Relaxed surfaces of Nd5AsSe4 (Immm)

Miller indices refer to the conventional cell with roughly a = 4.2 Å, b = 6.0 Å, c = 21.1 Å. A slab's termination, or an adsorbate's site, needn't be the most stable one. Unless it was free, the lattice is the bulk crystal's, which may come from another functional.

A (010) slab (4 As, 20 Nd and 16 Se atoms), relaxed in r2SCAN:
40
Lattice="4.2286 0 0 0 21.1912 0 0 0 24.4913" pbc="T T F"
Se 2.114 2.127 7.573
Se 2.114 6.344 7.593
Se 2.114 14.847 7.593
Se 2.114 19.064 7.573
As 2.114 10.596 7.704
Nd 0 0 7.927
Nd 0 8.542 7.93
Nd 0 12.649 7.93
Nd 0 4.243 7.977
Nd 0 16.948 7.977
Nd 2.114 2.074 10.661
Nd 2.114 6.331 10.659
Nd 2.114 14.86 10.659
Nd 2.114 19.117 10.661
As 0 0 10.761
Se 0 4.228 10.84
Se 0 8.463 10.809
Nd 2.114 10.596 10.777
Se 0 12.728 10.809
Se 0 16.963 10.84
Nd 0 0 13.714
Se 2.114 2.132 13.682
Se 2.114 6.368 13.651
As 2.114 10.596 13.731
Se 2.114 14.824 13.651
Se 2.114 19.059 13.682
Nd 0 4.264 13.833
Nd 0 8.522 13.83
Nd 0 12.669 13.83
Nd 0 16.927 13.833
Nd 2.114 6.353 16.515
Nd 2.114 14.838 16.515
Nd 2.114 2.053 16.561
Nd 2.114 10.596 16.564
Nd 2.114 19.138 16.561
As 0 0 16.788
Se 0 4.252 16.898
Se 0 8.469 16.918
Se 0 12.722 16.918
Se 0 16.939 16.898

A (105) slab (4 As, 20 Nd and 16 Se atoms), relaxed in r2SCAN:
40
Lattice="5.9808 0 0 -2.9904 14.9675 0 0 0 24.5915" pbc="T T F"
Se 2.99 9.015 7.599
Se 0 11.999 7.581
Se 0 0.023 7.67
Se 2.99 3.002 7.693
As 0 6.022 7.691
Nd 0 3.088 7.981
Nd 2.99 6.048 7.976
Nd 0 8.965 7.999
Nd 2.99 11.981 8.014
Nd 0 14.95 8.017
Nd 2.99 9.041 10.647
Nd 0 5.993 10.723
Nd 0 11.993 10.652
Nd 0 0.051 10.819
As 0 3.023 10.812
Nd 2.99 3.022 10.782
Se 2.99 0.021 10.852
Se 2.99 6.036 10.883
Se 0 9.009 10.899
Se 2.99 12.007 10.878
Se 2.99 3.034 13.739
Se 0 6.015 13.713
Se 2.99 9.013 13.693
Se 0 11.986 13.708
As 0 0.031 13.779
Nd 2.99 0.032 13.809
Nd 0 3.004 13.772
Nd 2.99 6.029 13.94
Nd 0 8.981 13.945
Nd 2.99 12.029 13.869
Nd 2.99 3.072 16.575
Nd 0 6.041 16.577
Nd 2.99 9.057 16.593
Nd 0 11.974 16.616
Nd 2.99 14.934 16.611
Se 2.99 0.053 16.898
Se 0 3.031 16.921
As 2.99 12 16.9
Se 2.99 6.023 17.01
Se 0 9.007 16.992

A (103) slab (6 As, 30 Nd and 24 Se atoms), relaxed in r2SCAN:
60
Lattice="5.9808 0 0 0 24.6981 0 0 0 26.4046" pbc="T T F"
As 2.99 24.532 7.664
Nd 0 24.381 7.928
Se 2.99 9.305 8.32
Se 0 21.587 8.437
Nd 0 9.163 8.651
Nd 2.99 21.783 8.717
Se 0 6.385 9.098
Se 2.99 18.801 9.173
Nd 2.99 6.526 9.441
Nd 0 18.854 9.557
Se 0 15.933 9.781
Se 2.99 3.611 9.898
Nd 0 3.687 10.202
Nd 2.99 16.014 10.188
Nd 2.99 0.667 10.526
Se 2.99 13.084 10.503
Se 0 0.733 10.6
Nd 0 13.141 10.81
As 0 10.187 11.262
Nd 2.99 10.201 11.257
Nd 0 22.526 11.426
As 2.99 22.518 11.43
Nd 0 7.307 12.117
Se 2.99 7.296 12.144
Nd 2.99 19.681 12.247
Se 0 19.613 12.282
Nd 2.99 4.392 12.889
Nd 0 16.656 12.872
Se 2.99 16.769 12.878
Se 0 4.385 12.962
Se 2.99 1.448 13.443
Nd 0 1.441 13.516
Se 0 13.762 13.527
Nd 2.99 13.875 13.532
Se 2.99 10.919 14.123
Nd 0 10.85 14.158
Se 0 23.235 14.26
Nd 2.99 23.224 14.288
As 0 8.013 14.974
Nd 2.99 8.005 14.979
Nd 0 20.33 15.147
As 2.99 20.344 15.143
Nd 2.99 17.39 15.594
Se 2.99 5.1 15.804
Nd 0 5.166 15.878
Se 0 17.447 15.902
Nd 2.99 2.146 16.203
Nd 0 14.518 16.216
Se 0 2.222 16.507
Se 2.99 14.598 16.624
Nd 2.99 11.677 16.847
Nd 0 24.005 16.964
Se 0 11.73 17.232
Se 2.99 24.146 17.307
Nd 0 8.748 17.688
Nd 2.99 21.369 17.753
Se 2.99 8.944 17.967
Se 0 21.226 18.085
Nd 2.99 6.15 18.476
As 0 6 18.74
